Relaxed structures: Nb5Fe4Si4

One point defect at a time was put into Nb5Fe4Si4: Si vacancy; Nb-on-Si antisite. The perfect cell has 26 atoms. Its lattice was held, and the atoms relaxed.

Nb5Fe4Si4 (I4/m), relaxed in r2SCAN:
{"group": "I4/m", "cell": {"a": 10.029, "c": 3.554}, "sites": [["Fe", "8h", 0.0689, 0.4034, 0.5], ["Nb", "2a", 0, 0, 0], ["Nb", "8h", 0.1282, 0.7975, 0.5], ["Si", "8h", 0.0575, 0.2608, 0]]}

Nb5Fe4Si4 (I4/m), relaxed in PBEsol:
{"group": "I4/m", "cell": {"a": 9.993, "c": 3.533}, "sites": [["Fe", "8h", 0.0693, 0.4039, 0.5], ["Nb", "2a", 0, 0, 0], ["Nb", "8h", 0.128, 0.7973, 0.5], ["Si", "8h", 0.0583, 0.2594, 0]]}

A neutral Si vacancy in Nb5Fe4Si4 (I4/m), 26-atom cell, spin-polarized, relaxed in r2SCAN:
25
Lattice="0 0 7.1089 -5.0143 -5.0143 -1.7772 5.0143 -5.0143 -1.7772" pbc="T T T"
Nb 1.298 -8.001 -1.753
Fe -0.975 -6.023 -1.773
Si 2.587 -5.59 -1.779
Fe -1.19 -4.202 -0.309
Fe 1.004 -5.791 -0.087
Si -0.581 -7.502 -0.007
Nb -3.015 -6.355 0.043
Nb 3.049 -3.745 -0.003
Si 0.61 -2.533 -0.008
Fe 0.664 -4.06 1.72
Nb 1.305 -8.017 1.758
Fe -0.703 -5.99 1.788
Si 2.441 -5.596 1.782
Nb -4.989 -5.031 1.776
Si -2.402 -4.411 1.768
Nb -1.264 -1.989 1.793
Nb -3.009 -6.329 3.509
Si -0.547 -7.509 3.569
Fe 0.993 -5.747 3.648
Nb 3.051 -3.689 3.561
Si 0.576 -2.621 3.551
Fe -1.205 -4.228 3.857
Nb -4.846 -4.985 5.338
Nb -1.28 -1.976 5.319
Fe 0.813 -4.023 5.366

A neutral Si vacancy in Nb5Fe4Si4 (I4/m), 26-atom cell, spin-polarized, relaxed in PBEsol (doubtful):
25
Lattice="0 0 7.0651 -4.9963 -4.9963 -1.7663 4.9963 -4.9963 -1.7663" pbc="T T T"
Nb 1.301 -7.979 -1.76
Fe -0.803 -5.91 -1.767
Si 2.453 -5.592 -1.777
Fe -1.015 -4.313 -0.088
Si -0.57 -7.398 -0.006
Nb -2.961 -6.255 -0.018
Fe 0.973 -5.686 -0.019
Nb 2.98 -3.723 -0.005
Si 0.591 -2.584 -0.004
Nb 1.282 -7.979 1.753
Fe -0.694 -5.942 1.767
Si 2.394 -5.577 1.777
Si -2.401 -4.409 1.767
Fe 0.657 -4.033 1.765
Nb -1.272 -2.01 1.774
Si -0.551 -7.41 3.536
Nb -2.958 -6.265 3.548
Nb 2.979 -3.704 3.538
Si 0.601 -2.591 3.537
Nb 0.004 -0.003 3.542
Fe 0.963 -5.688 3.554
Fe -1.017 -4.313 3.62
Nb -4.931 -4.976 5.292
Fe 0.707 -4.054 5.299
Nb -1.305 -2.1 5.295

A neutral Nb-on-Si antisite in Nb5Fe4Si4 (I4/m), 26-atom cell, relaxed in r2SCAN:
26
Lattice="0 0 7.1089 -5.0143 -5.0143 -1.7772 5.0143 -5.0143 -1.7772" pbc="T T T"
Fe -0.677 -6.015 -1.789
Si 2.374 -5.59 -1.765
Nb 4.97 -5.046 -1.771
Nb 1.24 -7.98 -1.689
Si -0.613 -7.419 -0.001
Nb -3.006 -6.344 0.021
Fe 0.967 -5.708 0.009
Nb 2.977 -3.735 -0.009
Si 0.585 -2.615 -0.003
Fe -0.942 -4.366 0.057
Nb 1.232 -7.959 1.693
Fe -0.7 -6.001 1.787
Si 2.412 -5.586 1.764
Nb 5.006 -5.021 1.771
Si -2.427 -4.449 1.781
Fe 0.729 -4.047 1.782
Nb -1.287 -2.044 1.775
Nb -2.955 -6.352 3.533
Fe 0.983 -5.737 3.541
Fe -0.929 -4.359 3.495
Si -0.551 -7.461 3.554
Nb 2.968 -3.708 3.566
Si 0.578 -2.613 3.56
Nb -2.326 -4.259 5.321
Fe 0.671 -4.053 5.327
Nb -1.25 -1.904 5.34

A neutral Nb-on-Si antisite in Nb5Fe4Si4 (I4/m), 26-atom cell, relaxed in PBEsol:
26
Lattice="0 0 7.0651 -4.9963 -4.9963 -1.7663 4.9963 -4.9963 -1.7663" pbc="T T T"
Fe -0.689 -5.988 -1.78
Si 2.382 -5.581 -1.753
Nb 4.956 -5.032 -1.76
Nb 1.232 -7.95 -1.668
Si -0.626 -7.403 -0.001
Nb -2.993 -6.313 0.015
Fe 0.957 -5.691 0.006
Nb 2.966 -3.725 -0.012
Si 0.591 -2.599 -0.002
Fe -0.939 -4.346 0.05
Nb 1.225 -7.931 1.672
Fe -0.698 -5.975 1.776
Si 2.415 -5.574 1.752
Nb 4.989 -5.002 1.76
Si -2.427 -4.431 1.771
Fe 0.727 -4.038 1.772
Nb -1.277 -2.042 1.767
Si -0.551 -7.449 3.532
Nb -2.937 -6.326 3.52
Fe 0.978 -5.722 3.522
Fe -0.925 -4.338 3.481
Nb 2.957 -3.699 3.547
Si 0.588 -2.592 3.537
Nb -2.349 -4.212 5.289
Fe 0.674 -4.043 5.293
Nb -1.235 -1.904 5.304
